Relaxed structures from a DFT study of an O vacancy holding one H in amorphous Ga-Zn oxide (Ga:Zn = 1:1)

They can include metastable forms and reference structures, such as a clean host or a free molecule. Learned potentials proposed many of the starting structures, and made any amorphous part.

A periodic cell (Ga36HO89Zn36, charge +1), relaxed in r2SCAN:
162
Lattice="12.7133 0 0 0 12.7133 0 0 0 12.7133" pbc="T T T"
Zn 3.628 9.012 0.038
O 2.901 1.52 0.131
Zn 2.61 12.176 0.067
O 9.636 3.563 0.405
Ga 4.406 6.061 0.375
Ga 6.877 9.301 0.378
O 7.995 10.749 0.512
O 5.185 9.883 0.649
O 12.517 9.108 0.735
Zn 4.965 1.811 0.835
Ga 1.39 2.347 0.84
O 2.945 5.004 0.819
O 0.37 6.465 0.835
O 5.775 12.662 0.981
O 7.007 2.523 1.054
Zn 12.332 12.306 1.125
Ga 7.682 12.484 1.114
O 10.713 11.315 1.423
Ga 6.338 4.16 1.466
O 0.104 1.315 1.573
O 2.992 8.106 1.654
Zn 9.587 4.837 1.815
Zn 1.156 7.929 1.837
Zn 9.304 8.268 1.833
O 3.103 11.454 1.84
O 7.377 8.343 1.92
Ga 4.919 11.232 1.897
O 5.152 6.334 2.118
O 10.287 6.611 2.132
O 4.782 3.321 2.186
Ga 11.75 9.838 2.327
O 1.753 3.12 2.471
O 7.594 4.865 2.643
Ga 3.108 4.291 2.714
O 0.184 11.18 2.749
Zn 6.985 6.673 2.812
O 8.225 12.696 2.823
Ga 3.842 7.308 3.05
O 10.052 9.523 3.164
O 12.591 8.29 3.32
O 5.959 10.846 3.337
Ga 1.894 11.311 3.29
Zn 9.807 11.675 3.252
Zn 0.789 1.592 3.452
O 9.931 3.909 3.49
Ga 11.466 6.792 3.537
O 2.769 5.917 3.599
Zn 6.472 9.094 3.69
O 12.503 5.305 3.785
Ga 5.142 2.491 3.88
Zn 6.717 12.517 4.036
O 4.968 0.715 4.052
O 1.882 0.191 4.159
Ga 8.253 3.752 4.203
O 4.691 8.392 4.254
O 2.14 9.734 4.267
Ga 11.505 3.921 4.42
O 6.839 2.647 4.506
O 3.767 3.525 4.48
O 7.592 7.664 4.523
O 12.203 2.29 4.666
Zn 9.475 8.592 4.809
Zn 1.381 5.616 4.885
O 10.356 12.2 5.048
Zn 0.566 8.88 5.124
Zn 3.431 0.283 5.231
O 10.742 7.191 5.182
Ga 3.655 9.581 5.252
Zn 10.818 1.258 5.555
O 9.174 2.472 5.737
O 8.168 4.951 5.663
O 4.085 11.247 5.789
Ga 7.428 6.595 6.03
O 7.218 12.409 6.017
O 0.925 7.106 6.138
Zn 7.448 1.659 6.164
Ga 3.067 3.348 6.153
O 1.469 4.17 6.156
O 9.558 9.798 6.246
Zn 11.252 10.932 6.173
O 11.201 4.517 6.268
H 6.13 9.452 6.47
O 0.11 10.021 6.593
O 3.101 1.58 6.726
Ga 9.471 4.016 6.713
Zn 11.657 6.44 6.681
Zn 5.671 11.556 6.734
O 5.665 6.646 6.798
Zn 8.694 11.43 6.842
O 3.508 8.569 6.882
Zn -0.001 3.355 7.123
O 4.436 3.856 7.329
O 11.467 1.885 7.362
Ga 5.331 8.426 7.381
O 8.327 7.057 7.524
Ga 2.164 7.414 7.465
O 6.833 2.121 7.935
Zn 9.057 8.762 7.857
Ga 4.881 5.466 8.012
O 10.608 11.862 8.029
Zn 4.961 2.165 8.114
Zn 1.018 10.348 8.235
Zn 2.201 1.175 8.383
O 8.937 4.088 8.438
O 3.11 6.074 8.406
O 8.093 10.388 8.45
O 5.133 11.188 8.538
O 11.734 6.296 8.643
Ga 10.819 0.889 8.715
O 1.27 8.324 8.806
O 2.036 11.892 8.794
O 1.05 3.599 8.858
Zn 7.853 5.757 8.906
O 10.662 8.925 8.969
Ga 8.087 2.605 9.181
O 5.748 8.638 9.159
O 4.032 1.051 9.312
Ga 12.182 7.956 9.311
Ga 6.561 10.34 9.401
Ga 10.827 10.677 9.445
O 9.076 1.044 9.451
Ga 2.359 4.718 9.546
O 5.98 5.539 9.512
Ga 3.752 11.892 9.493
Ga 10.764 5.403 10.01
O 12.618 10.645 9.98
O 11.945 1.021 10.135
Ga 0.139 2.681 10.246
O 9.137 6.235 10.187
O 11.239 3.634 10.278
O 3.716 3.743 10.332
O 1.694 1.529 10.356
Zn 0.67 12.459 10.463
Zn 5.741 7.308 10.594
Zn 2.124 7.657 10.704
O 6.912 11.678 10.659
Ga 8.57 12.476 10.738
O 7.579 3.195 10.825
O 1.669 5.817 10.862
O 9.907 11.248 10.911
Ga 3.445 1.967 10.963
Zn 5.692 3.889 10.956
O 12.526 8.174 11.095
O 3.855 11.842 11.313
Zn 8.886 7.578 11.398
O 2.252 9.352 11.508
O 5.211 1.903 11.607
O 7.135 8.301 11.583
Zn 5.584 12.661 11.625
O 4.175 7.277 11.745
O 11.217 5.828 11.787
Ga 0.506 9.875 11.757
O 0.57 3.521 12.275
Zn 11.265 3.922 12.271
O 0.763 11.688 12.313
O 8.447 0.696 12.357
Ga 8.257 2.567 12.439
O 5.837 4.973 12.605
Ga 1.342 5.257 12.599
Ga 11.709 7.405 12.619
O 10.016 8.422 12.681
Zn 9.847 10.437 12.666

A periodic cell (Ga36HO89Zn36, charge +1), relaxed in HSE06:
162
Lattice="12.7133 0 0 0 12.7133 0 0 0 12.7133" pbc="T T T"
O 2.89 1.527 0.121
Zn 3.631 8.981 0.054
Zn 2.613 12.183 0.067
O 9.637 3.563 0.399
Ga 4.415 6.046 0.385
Ga 6.877 9.288 0.386
O 7.989 10.74 0.502
O 5.189 9.877 0.641
O 12.516 9.113 0.723
Zn 4.965 1.806 0.831
Ga 1.387 2.351 0.841
O 2.947 5.008 0.83
O 0.373 6.472 0.821
O 7.01 2.516 1.046
O 5.778 12.655 0.972
Zn 12.338 12.305 1.119
Ga 7.68 12.473 1.104
O 10.718 11.312 1.419
Ga 6.344 4.144 1.472
O 0.106 1.317 1.567
O 2.985 8.111 1.681
Zn 9.58 4.817 1.832
Zn 1.148 7.931 1.832
Zn 9.308 8.259 1.837
O 3.109 11.457 1.839
O 7.378 8.336 1.928
Ga 4.92 11.226 1.881
O 5.151 6.335 2.123
O 4.79 3.314 2.191
O 10.266 6.596 2.163
Ga 11.751 9.839 2.318
O 1.765 3.113 2.469
O 7.588 4.854 2.649
Ga 3.115 4.282 2.717
O 0.198 11.168 2.726
Zn 6.984 6.664 2.82
O 8.217 12.681 2.81
Ga 3.84 7.296 3.056
O 10.062 9.517 3.156
Zn 9.817 11.692 3.244
O 12.586 8.291 3.316
O 5.95 10.839 3.322
Ga 1.897 11.308 3.284
Zn 0.785 1.592 3.448
O 9.921 3.893 3.505
Ga 11.46 6.801 3.542
O 2.78 5.901 3.605
Zn 6.457 9.086 3.684
O 12.489 5.313 3.797
Ga 5.148 2.492 3.885
Zn 6.709 12.503 4.027
O 4.973 0.723 4.054
O 1.879 0.184 4.151
Ga 8.246 3.755 4.216
O 4.681 8.384 4.258
O 2.144 9.742 4.272
Ga 11.495 3.927 4.424
O 6.837 2.654 4.516
O 3.776 3.522 4.481
O 7.585 7.661 4.53
O 12.201 2.304 4.659
Zn 9.477 8.596 4.806
Zn 1.38 5.609 4.882
O 10.385 12.208 5.03
Zn 0.573 8.882 5.123
Zn 3.428 0.282 5.221
O 10.751 7.204 5.188
Ga 3.655 9.579 5.252
Zn 10.823 1.267 5.55
O 9.17 2.473 5.749
O 8.165 4.957 5.668
O 4.087 11.242 5.778
Ga 7.42 6.6 6.036
O 7.212 12.403 6.01
O 0.938 7.105 6.139
Zn 7.445 1.653 6.168
Ga 3.075 3.352 6.15
O 1.476 4.162 6.15
O 9.554 9.806 6.24
Zn 11.244 10.94 6.182
O 11.191 4.518 6.272
H 6.128 9.448 6.477
O 0.114 10.034 6.584
O 3.115 1.587 6.723
Ga 9.463 4.016 6.713
Zn 11.668 6.436 6.677
Zn 5.665 11.543 6.73
O 5.662 6.652 6.811
Zn 8.675 11.419 6.842
O 3.508 8.569 6.883
Zn -0.001 3.36 7.12
O 4.434 3.868 7.331
O 11.481 1.877 7.363
Ga 5.323 8.425 7.397
O 8.309 7.068 7.527
Ga 2.168 7.415 7.466
O 6.824 2.097 7.942
Zn 9.061 8.768 7.854
Ga 4.878 5.47 8.02
O 10.606 11.867 8.037
Zn 4.952 2.169 8.105
Zn 1.017 10.358 8.225
Zn 2.208 1.164 8.374
O 8.913 4.072 8.428
O 3.108 6.076 8.409
O 8.074 10.383 8.44
O 5.126 11.203 8.539
O 11.737 6.316 8.646
Ga 10.817 0.893 8.711
O 1.271 8.327 8.8
O 2.038 11.897 8.793
O 1.047 3.617 8.861
Zn 7.864 5.755 8.909
O 10.674 8.943 8.955
Ga 8.076 2.594 9.179
O 5.734 8.657 9.171
O 4.025 1.057 9.313
Ga 12.184 7.973 9.304
Ga 6.55 10.357 9.392
Ga 10.834 10.685 9.447
O 9.079 1.046 9.452
O 5.981 5.548 9.51
Ga 3.748 11.903 9.494
Ga 2.359 4.722 9.551
Ga 10.785 5.42 10.016
O 12.621 10.649 9.979
O 11.943 1.033 10.126
Ga 0.139 2.688 10.232
O 9.153 6.234 10.18
O 1.688 1.542 10.345
O 3.713 3.744 10.327
O 11.255 3.654 10.278
Zn 0.664 12.47 10.462
Zn 5.737 7.315 10.601
O 6.916 11.688 10.647
Zn 2.113 7.663 10.695
Ga 8.575 12.478 10.736
O 7.576 3.175 10.825
O 1.683 5.818 10.872
O 9.903 11.246 10.906
Ga 3.437 1.972 10.959
Zn 5.693 3.883 10.968
O 12.529 8.186 11.084
O 3.853 11.85 11.306
Zn 8.885 7.547 11.423
O 2.254 9.343 11.524
O 5.198 1.904 11.606
O 7.138 8.265 11.614
Zn 5.582 12.662 11.618
O 11.216 5.841 11.79
O 4.183 7.264 11.765
Ga 0.519 9.882 11.754
O 0.574 3.531 12.288
Zn 11.267 3.932 12.266
O 0.768 11.691 12.303
O 8.449 0.691 12.355
Ga 8.263 2.56 12.439
O 5.839 4.959 12.62
Ga 1.35 5.258 12.605
Ga 11.722 7.418 12.605
O 10.024 8.413 12.687
Zn 9.842 10.434 12.665

A periodic cell (Ga36HO89Zn36, net moment 1 μB), relaxed in r2SCAN:
162
Lattice="12.7133 0 0 0 12.7133 0 0 0 12.7133" pbc="T T T"
Zn 3.654 8.988 0.041
O 2.928 1.501 0.106
Zn 2.658 12.144 0.069
Ga 6.923 9.35 0.224
O 9.685 3.579 0.434
Ga 4.462 6.061 0.415
O 5.231 9.896 0.567
O 8.041 10.767 0.56
O 12.511 9.092 0.721
Zn 5.016 1.822 0.825
Ga 1.429 2.341 0.822
O 2.983 5.016 0.836
O 0.391 6.452 0.792
O 5.802 12.662 0.99
O 7.044 2.542 1.082
Zn 12.377 12.31 1.101
Ga 7.705 12.503 1.142
O 7.513 7.973 1.286
O 10.744 11.349 1.425
Ga 6.378 4.182 1.508
O 0.133 1.322 1.552
O 2.991 8.154 1.691
Zn 9.332 8.273 1.685
Zn 9.577 4.905 1.796
Zn 1.153 7.922 1.806
O 3.165 11.402 1.826
Ga 4.99 11.176 1.888
O 10.408 6.648 1.979
O 4.814 3.318 2.2
O 5.136 6.356 2.167
Ga 11.758 9.84 2.31
O 1.781 3.126 2.45
Ga 3.139 4.292 2.728
O 7.603 4.965 2.652
Zn 6.948 6.867 2.729
O 0.231 11.164 2.685
O 8.246 0.021 2.85
Ga 3.836 7.344 3.088
O 10.035 9.484 3.075
Zn 9.845 11.725 3.223
O 12.598 8.298 3.312
O 6.084 10.791 3.27
Ga 1.928 11.302 3.254
Zn 0.82 1.593 3.44
O 9.922 3.965 3.477
Ga 11.467 6.803 3.486
O 2.777 5.919 3.609
O 12.497 5.31 3.75
Ga 5.161 2.473 3.896
O 1.949 0.195 4.088
O 5.014 0.697 4.089
Zn 6.749 12.465 4.091
Ga 8.235 3.825 4.17
O 4.601 8.43 4.345
O 2.075 9.771 4.312
Ga 11.502 3.925 4.393
O 6.854 2.697 4.517
O 3.764 3.492 4.484
O 7.559 7.686 4.454
Zn 6.361 9.327 4.451
O 12.205 2.295 4.618
Zn 9.459 8.635 4.754
Zn 1.368 5.597 4.864
O 10.479 12.205 4.977
O 10.682 7.178 5.111
Zn 0.517 8.87 5.139
Zn 3.461 0.239 5.242
Ga 3.531 9.589 5.36
Zn 10.837 1.266 5.551
O 8.187 4.959 5.668
O 9.214 2.479 5.768
H 6.803 10.004 5.909
O 4.107 11.227 5.859
Ga 7.406 6.595 5.969
Ga 3.037 3.282 6.149
O 0.838 7.065 6.122
O 7.238 12.484 6.081
Zn 7.472 1.698 6.184
O 1.475 4.181 6.161
O 11.222 4.512 6.242
O 9.592 9.797 6.242
Zn 11.256 10.961 6.19
Zn 11.601 6.441 6.634
O 0.072 9.974 6.641
O 2.916 1.52 6.654
Ga 9.491 4.035 6.71
O 5.636 6.548 6.704
Zn 5.798 11.263 6.746
O 3.357 8.53 6.925
Zn 8.602 11.352 6.883
Zn 0.017 3.362 7.134
O 4.416 3.754 7.329
Ga 5.246 8.362 7.3
O 11.525 1.857 7.358
O 8.323 7.05 7.461
Ga 2.078 7.308 7.464
Zn 9.073 8.733 7.83
O 6.933 2.323 7.953
Ga 4.881 5.391 7.952
O 10.619 11.842 8.039
Zn 5.089 2.193 8.241
Zn 1.039 10.272 8.257
Zn 2.246 1.059 8.353
O 3.105 6 8.359
O 9.077 4.178 8.482
O 8.123 10.306 8.512
O 11.601 6.273 8.61
O 5.268 11.042 8.613
Ga 10.856 0.871 8.711
O 1.186 8.23 8.802
O 2.109 11.785 8.817
O 1.006 3.658 8.892
Zn 7.821 5.808 8.869
O 5.719 8.483 9.052
O 10.572 8.882 9.111
O 4.095 0.982 9.249
Ga 8.202 2.685 9.22
Ga 12.103 7.884 9.339
O 9.123 1.082 9.454
Ga 2.398 4.674 9.546
O 5.973 5.471 9.47
Ga 10.817 10.665 9.461
Ga 3.86 11.804 9.459
Ga 6.662 10.117 9.593
Ga 10.624 5.331 9.963
O 12.618 10.609 9.986
O 11.991 0.989 10.129
Ga 0.146 2.666 10.237
O 9.037 6.267 10.229
O 1.736 1.504 10.284
O 11.202 3.579 10.286
O 3.757 3.673 10.293
Zn 0.725 12.424 10.439
Zn 5.715 7.275 10.516
Zn 1.995 7.664 10.681
O 6.962 11.706 10.656
Ga 8.589 12.525 10.747
Ga 3.484 1.891 10.93
O 7.638 3.222 10.861
O 1.792 5.799 10.881
O 9.948 11.318 10.92
Zn 5.723 3.869 10.97
Zn 8.909 7.864 11.141
O 12.579 8.119 11.094
O 7.16 8.784 11.153
O 3.879 11.877 11.291
O 2.265 9.325 11.514
O 5.25 1.883 11.59
Zn 5.629 12.629 11.636
O 11.227 5.812 11.699
O 4.331 7.305 11.819
Ga 0.512 9.858 11.762
O 0.611 3.512 12.247
Zn 11.296 3.941 12.258
O 0.805 11.674 12.298
O 8.489 0.72 12.387
Ga 8.306 2.586 12.477
O 10.066 8.493 12.518
O 5.855 4.943 12.628
Ga 1.393 5.243 12.597
Ga 11.679 7.362 12.599
Zn 9.881 10.492 12.661

A periodic cell (Ga36HO89Zn36, net moment 1 μB), relaxed in HSE06:
162
Lattice="12.7133 0 0 0 12.7133 0 0 0 12.7133" pbc="T T T"
O 2.921 1.511 0.098
Zn 3.662 8.955 0.058
Zn 2.665 12.156 0.075
Ga 6.92 9.339 0.226
O 9.684 3.568 0.427
Ga 4.472 6.045 0.425
O 8.035 10.757 0.549
O 5.233 9.888 0.564
O 12.51 9.098 0.711
Zn 5.019 1.812 0.823
Ga 1.429 2.346 0.822
O 2.986 5.018 0.844
O 0.399 6.463 0.784
O 5.804 12.651 0.978
O 7.047 2.533 1.073
Zn 12.381 12.31 1.101
Ga 7.703 12.489 1.128
O 7.518 7.967 1.287
O 10.745 11.349 1.426
O 0.132 1.328 1.542
Ga 6.386 4.164 1.509
O 2.987 8.154 1.714
Zn 9.341 8.249 1.686
Zn 9.575 4.878 1.81
Zn 1.149 7.928 1.809
O 3.167 11.41 1.832
Ga 4.986 11.17 1.873
O 10.394 6.623 2.009
O 4.821 3.316 2.2
O 5.135 6.356 2.173
Ga 11.755 9.838 2.304
O 1.793 3.119 2.447
Ga 3.144 4.287 2.728
O 7.598 4.951 2.655
Zn 6.951 6.855 2.727
O 0.237 11.151 2.668
O 8.235 0.008 2.833
Ga 3.834 7.331 3.094
O 10.044 9.47 3.064
Zn 9.855 11.754 3.218
O 12.593 8.296 3.31
O 6.064 10.784 3.26
Ga 1.924 11.298 3.253
Zn 0.806 1.595 3.433
O 9.911 3.947 3.493
Ga 11.467 6.804 3.492
O 2.783 5.906 3.613
O 12.486 5.309 3.765
Ga 5.165 2.482 3.894
O 1.926 0.187 4.088
O 4.998 0.713 4.06
Zn 6.722 12.464 4.062
Ga 8.227 3.829 4.183
O 4.592 8.418 4.349
O 2.075 9.77 4.307
Ga 11.491 3.926 4.402
Zn 6.348 9.321 4.442
O 6.85 2.703 4.523
O 3.775 3.499 4.483
O 7.554 7.682 4.459
O 12.198 2.304 4.614
Zn 9.469 8.627 4.745
Zn 1.367 5.589 4.864
O 10.492 12.212 4.971
O 10.696 7.183 5.117
Zn 0.518 8.875 5.139
Zn 3.45 0.253 5.217
Ga 3.527 9.583 5.353
Zn 10.841 1.271 5.556
O 8.183 4.966 5.672
O 9.209 2.479 5.776
O 4.078 11.229 5.834
H 6.814 10.028 5.897
Ga 7.402 6.603 5.977
O 7.188 12.491 6.049
Ga 3.054 3.296 6.147
O 0.852 7.062 6.127
Zn 7.472 1.695 6.187
O 1.483 4.168 6.157
O 11.211 4.511 6.248
O 9.595 9.791 6.232
Zn 11.235 10.984 6.233
Zn 11.618 6.433 6.633
O 0.076 9.992 6.629
O 2.972 1.536 6.662
Ga 9.482 4.032 6.71
O 5.638 6.562 6.72
Zn 5.738 11.301 6.749
Zn 8.475 11.254 6.783
O 3.357 8.532 6.919
Zn 0.017 3.371 7.14
O 4.423 3.782 7.328
Ga 5.244 8.377 7.309
O 11.536 1.859 7.368
O 8.31 7.06 7.468
Ga 2.086 7.316 7.465
Zn 9.089 8.736 7.839
O 6.916 2.27 7.965
Ga 4.883 5.409 7.965
O 10.703 11.849 8.072
Zn 5.063 2.196 8.216
Zn 1.033 10.291 8.246
Zn 2.257 1.052 8.345
O 3.105 6.007 8.364
O 9.042 4.15 8.468
O 8.093 10.296 8.48
O 11.61 6.29 8.619
O 5.251 11.064 8.616
Ga 10.871 0.875 8.721
O 1.194 8.237 8.797
O 2.108 11.798 8.814
O 1.012 3.676 8.899
Zn 7.843 5.793 8.87
O 5.673 8.514 9.072
O 10.608 8.909 9.077
Ga 8.188 2.659 9.213
O 4.092 0.988 9.259
Ga 12.115 7.902 9.33
O 9.134 1.075 9.456
O 5.98 5.489 9.471
Ga 10.852 10.675 9.475
Ga 3.848 11.816 9.469
Ga 2.405 4.683 9.554
Ga 6.647 10.126 9.576
Ga 10.657 5.356 9.984
O 12.643 10.611 10.008
O 11.993 1.014 10.144
Ga 0.154 2.681 10.236
O 9.059 6.263 10.225
O 1.737 1.519 10.277
O 11.222 3.606 10.286
O 3.762 3.677 10.287
Zn 5.714 7.286 10.521
Zn 0.721 12.442 10.452
O 6.967 11.698 10.646
Zn 1.984 7.671 10.67
Ga 8.595 12.513 10.737
Ga 3.481 1.9 10.927
O 7.637 3.199 10.856
O 1.808 5.802 10.892
O 9.946 11.305 10.917
Zn 5.729 3.864 10.98
O 12.585 8.127 11.084
Zn 8.884 7.82 11.196
O 7.158 8.762 11.161
O 3.879 11.878 11.293
O 2.272 9.312 11.534
O 5.241 1.882 11.591
Zn 5.631 12.631 11.622
O 11.232 5.821 11.719
O 4.343 7.287 11.838
Ga 0.535 9.866 11.768
O 0.617 3.523 12.257
Zn 11.296 3.941 12.258
O 0.815 11.68 12.301
O 8.484 0.708 12.376
Ga 8.309 2.572 12.471
O 10.075 8.481 12.527
O 5.862 4.932 12.641
Ga 1.401 5.248 12.602
Ga 11.7 7.377 12.587
Zn 9.877 10.487 12.665

A periodic cell (Ga36HO89Zn36, charge -1), relaxed in r2SCAN:
162
Lattice="12.7133 0 0 0 12.7133 0 0 0 12.7133" pbc="T T T"
Zn 2.699 12.173 0.052
Zn 3.663 9.028 0.152
O 2.939 1.491 0.262
O 9.625 3.568 0.428
Ga 4.47 6.025 0.381
Ga 6.867 9.242 0.421
O 8.09 10.617 0.41
O 12.567 9.072 0.712
O 2.977 5.026 0.847
O 0.347 6.421 0.837
O 5.217 9.838 0.847
O 5.947 12.486 0.785
Ga 1.418 2.339 0.896
Ga 7.81 12.364 0.941
Zn 5.011 1.635 1.139
O 7.055 2.456 1.097
Zn 12.428 12.297 1.114
O 10.811 11.26 1.33
Ga 6.314 4.059 1.541
O 0.115 1.316 1.632
O 2.962 8.078 1.703
Zn 9.34 8.259 1.837
O 3.167 11.388 1.816
Zn 9.501 4.755 1.92
Zn 1.142 7.869 1.85
O 7.423 8.325 1.972
Ga 5.008 11.372 2.015
O 5.203 6.411 2.099
O 4.794 3.364 2.297
O 10.167 6.547 2.268
Ga 11.816 9.826 2.3
O 1.722 3.183 2.505
O 8.439 0.015 2.596
O 0.274 11.156 2.705
Ga 3.198 4.212 2.786
O 7.551 4.762 2.756
Zn 7.031 6.621 2.832
O 5.034 0.693 3.022
Ga 3.881 7.299 3.06
O 10.108 9.521 3.142
Zn 9.932 11.673 3.162
O 12.591 8.276 3.321
Ga 1.979 11.312 3.28
O 6.169 10.957 3.398
Zn 0.837 1.617 3.502
O 9.874 3.735 3.531
Zn 6.85 0.131 3.63
Ga 11.415 6.827 3.588
O 2.894 5.857 3.677
Zn 6.511 9.133 3.679
O 12.455 5.333 3.791
O 1.974 0.208 4.135
Ga 4.977 2.063 4.25
O 4.719 8.454 4.216
Ga 8.174 3.517 4.268
O 2.138 9.741 4.294
O 6.863 2.202 4.442
Ga 11.456 3.942 4.422
O 7.603 7.615 4.534
O 3.667 3.301 4.556
O 12.29 2.369 4.763
Zn 1.375 5.678 4.833
Zn 9.442 8.626 4.795
O 10.577 12.232 4.865
Zn 0.541 8.93 5.145
O 10.756 7.285 5.247
Ga 3.673 9.593 5.261
Zn 10.828 1.253 5.523
Zn 2.993 0.253 5.729
O 8.059 4.792 5.692
O 4.048 11.287 5.729
O 9.117 2.348 5.754
O 4.823 1.171 6.013
Ga 7.435 6.508 6.011
O 0.917 7.156 6.123
O 9.368 9.948 6.147
Zn 7.53 1.22 6.224
Ga 2.928 3.344 6.221
O 1.445 4.387 6.242
O 11.113 4.523 6.217
Zn 11.121 10.993 6.223
H 6.17 9.341 6.41
Zn 5.64 12.069 6.462
O 0.045 10.078 6.585
Zn 8.117 11.352 6.637
O 2.086 1.743 6.725
Ga 9.454 3.9 6.723
Zn 11.677 6.375 6.683
O 5.668 6.571 6.804
Zn 0.153 3.08 6.865
O 3.527 8.524 6.851
O 11.373 1.958 7.331
Ga 5.356 8.382 7.338
O 4.291 3.791 7.426
O 8.335 7.069 7.479
Ga 2.169 7.394 7.456
Zn 5.09 2.033 7.84
Zn 9.062 8.806 7.787
O 6.978 2.105 7.888
Ga 4.861 5.407 8.025
O 10.833 11.878 8.05
Zn 1.017 10.414 8.189
O 5.147 11.414 8.345
O 8.059 10.401 8.373
O 8.992 4.098 8.464
O 3.125 6.091 8.463
Zn 2.088 1.48 8.59
O 11.765 6.277 8.646
Ga 10.9 0.896 8.7
O 1.306 8.339 8.793
O 10.729 8.94 8.832
O 2.023 11.976 8.753
O 1.143 3.52 8.94
Zn 7.86 5.767 8.876
O 5.68 8.727 9.135
O 3.995 1.238 9.217
Ga 8.149 2.594 9.19
Ga 6.472 10.464 9.228
Ga 12.225 7.949 9.271
O 9.16 1.038 9.424
Ga 10.928 10.663 9.409
Ga 3.766 12.068 9.36
O 5.994 5.552 9.496
Ga 2.397 4.708 9.605
Ga 10.767 5.38 9.982
O 12.695 10.629 10.002
O 12.047 1.039 10.1
O 9.153 6.252 10.143
O 11.255 3.627 10.33
Ga 0.173 2.712 10.353
O 3.727 3.809 10.518
O 6.922 11.715 10.547
Zn 0.754 12.451 10.456
O 1.736 1.541 10.579
Zn 5.731 7.346 10.556
Ga 8.613 12.436 10.635
Zn 2.25 7.637 10.716
O 7.6 3.155 10.833
O 9.926 11.181 10.839
O 1.651 5.83 10.882
Zn 5.718 3.838 11.04
Ga 3.5 1.999 11.079
O 12.529 8.191 11.059
O 3.865 11.943 11.192
Zn 8.87 7.469 11.475
O 2.316 9.315 11.563
Zn 5.62 12.7 11.559
O 5.225 1.904 11.747
O 7.116 8.158 11.679
Ga 0.575 9.86 11.75
O 11.183 5.839 11.768
O 4.196 7.265 11.761
O 8.542 0.667 12.253
O 0.572 3.523 12.328
Zn 11.255 3.969 12.317
O 0.843 11.671 12.311
Ga 8.267 2.526 12.459
Ga 1.395 5.246 12.629
Ga 11.758 7.395 12.565
Zn 9.943 10.354 12.586
O 5.914 4.94 12.666
O 10.055 8.349 12.694
